Relaxed structures: I4/m Hf5Te4(110) on Fm-3m HoS(100)

2 cells of Hf5Te4(110) on 4 of HoS(100), with [001] along [011]; the film is strained by +2.4% and +2.3% in the plane and −1.4% along its normal. The learned potential PET-MAD placed the film on the substrate, for up to three pairs of terminations. DFT then relaxed up to 6 Å on each side of the interface, with the rest of the substrate held and the rest of the film rigid, and the same atoms of each slab alone.

The interface (20 Hf, 20 Ho, 20 S and 16 Te atoms), relaxed in r2SCAN+rVV10:
76
Lattice="3.8588 0 0 0 15.4353 0 0 0 40.32" pbc="T T F"
S 1.929 1.932 7.037
S 1.929 5.791 7.037
S 1.929 9.649 7.037
S 1.929 13.508 7.037
Ho 0 0.002 7.351
Ho 0 3.86 7.351
Ho 0 7.719 7.351
Ho 0 11.578 7.351
Ho 1.929 1.929 9.914
Ho 1.929 5.788 9.914
Ho 1.929 9.647 9.914
Ho 1.929 13.506 9.914
S 3.858 0.001 9.985
S 3.858 3.86 9.985
S 3.858 7.719 9.985
S 3.858 11.577 9.985
Ho 0 0 12.703
S 1.929 1.929 12.703
Ho 0 3.859 12.703
S 1.929 5.788 12.703
Ho 0 7.718 12.703
S 1.929 9.647 12.703
Ho 0 11.576 12.703
S 1.929 13.506 12.703
S 3.853 0.005 15.392
Ho 1.924 5.801 15.404
S 0.007 7.722 15.393
Ho 1.935 13.518 15.404
Ho 1.908 1.92 15.505
S 3.85 3.862 15.469
Ho 1.952 9.637 15.505
S 0.009 11.579 15.469
Ho 3.771 0.048 18.065
S 1.941 5.783 18.095
Ho 0.089 7.766 18.065
S 1.919 13.5 18.095
Ho 3.748 3.821 18.238
Ho 0.112 11.538 18.238
S 1.808 1.946 18.26
S 2.053 9.664 18.26
Hf 1.135 1.904 20.89
Te 0.824 7.402 20.926
Hf 2.728 9.622 20.89
Te 3.039 15.119 20.926
Te 3.021 4.033 21.428
Te 0.842 11.75 21.428
Hf 2.821 6.592 22.899
Hf 1.042 14.31 22.899
Hf 2.969 1.506 23.256
Hf 0.896 9.224 23.256
Hf 1.01 3.97 23.649
Hf 2.853 11.688 23.649
Te 0.925 6.629 25.02
Te 2.938 14.346 25.02
Hf 0.967 1.053 25.61
Hf 2.897 8.77 25.61
Te 2.896 3.273 25.76
Te 0.967 10.991 25.76
Te 2.894 7.409 28.172
Te 0.965 15.127 28.172
Hf 2.893 1.908 28.325
Hf 0.963 9.626 28.325
Te 0.966 4.046 28.975
Te 2.896 11.763 28.975
Hf 0.966 6.693 30.248
Hf 2.895 14.411 30.248
Hf 0.96 1.459 30.619
Hf 2.889 9.177 30.619
Hf 2.896 3.942 31.165
Hf 0.967 11.659 31.165
Te 2.893 6.555 32.461
Te 0.964 14.273 32.461
Hf 2.892 0.995 32.74
Hf 0.962 8.713 32.74
Te 0.966 3.128 33.213
Te 2.895 10.846 33.213

The strained slab of I4/m Hf5Te4(110) alone (20 Hf and 16 Te atoms), relaxed in r2SCAN+rVV10:
36
Lattice="3.8588 0 0 0 15.4353 0 0 0 25.6" pbc="T T F"
Te 0.97 7.473 6.577
Te 2.899 15.19 6.577
Hf 0.97 1.908 7.029
Hf 2.899 9.626 7.029
Te 2.899 4.035 7.309
Te 0.97 11.753 7.309
Hf 2.899 6.615 8.619
Hf 0.97 14.332 8.619
Hf 2.9 1.469 9.144
Hf 0.97 9.187 9.144
Hf 0.97 3.987 9.503
Hf 2.899 11.705 9.503
Te 0.97 6.608 10.776
Te 2.899 14.325 10.776
Hf 0.97 1.025 11.444
Hf 2.9 8.743 11.444
Te 2.899 3.246 11.594
Te 0.97 10.963 11.594
Te 2.897 7.382 14.006
Te 0.968 15.1 14.006
Hf 2.896 1.88 14.159
Hf 0.966 9.598 14.159
Te 0.969 4.018 14.809
Te 2.899 11.736 14.809
Hf 0.968 6.666 16.082
Hf 2.898 14.383 16.082
Hf 0.963 1.432 16.453
Hf 2.892 9.149 16.453
Hf 2.899 3.914 16.999
Hf 0.97 11.632 16.999
Te 2.896 6.527 18.295
Te 0.967 14.245 18.295
Hf 2.895 0.968 18.575
Hf 0.965 8.685 18.575
Te 0.968 3.1 19.047
Te 2.898 10.818 19.047
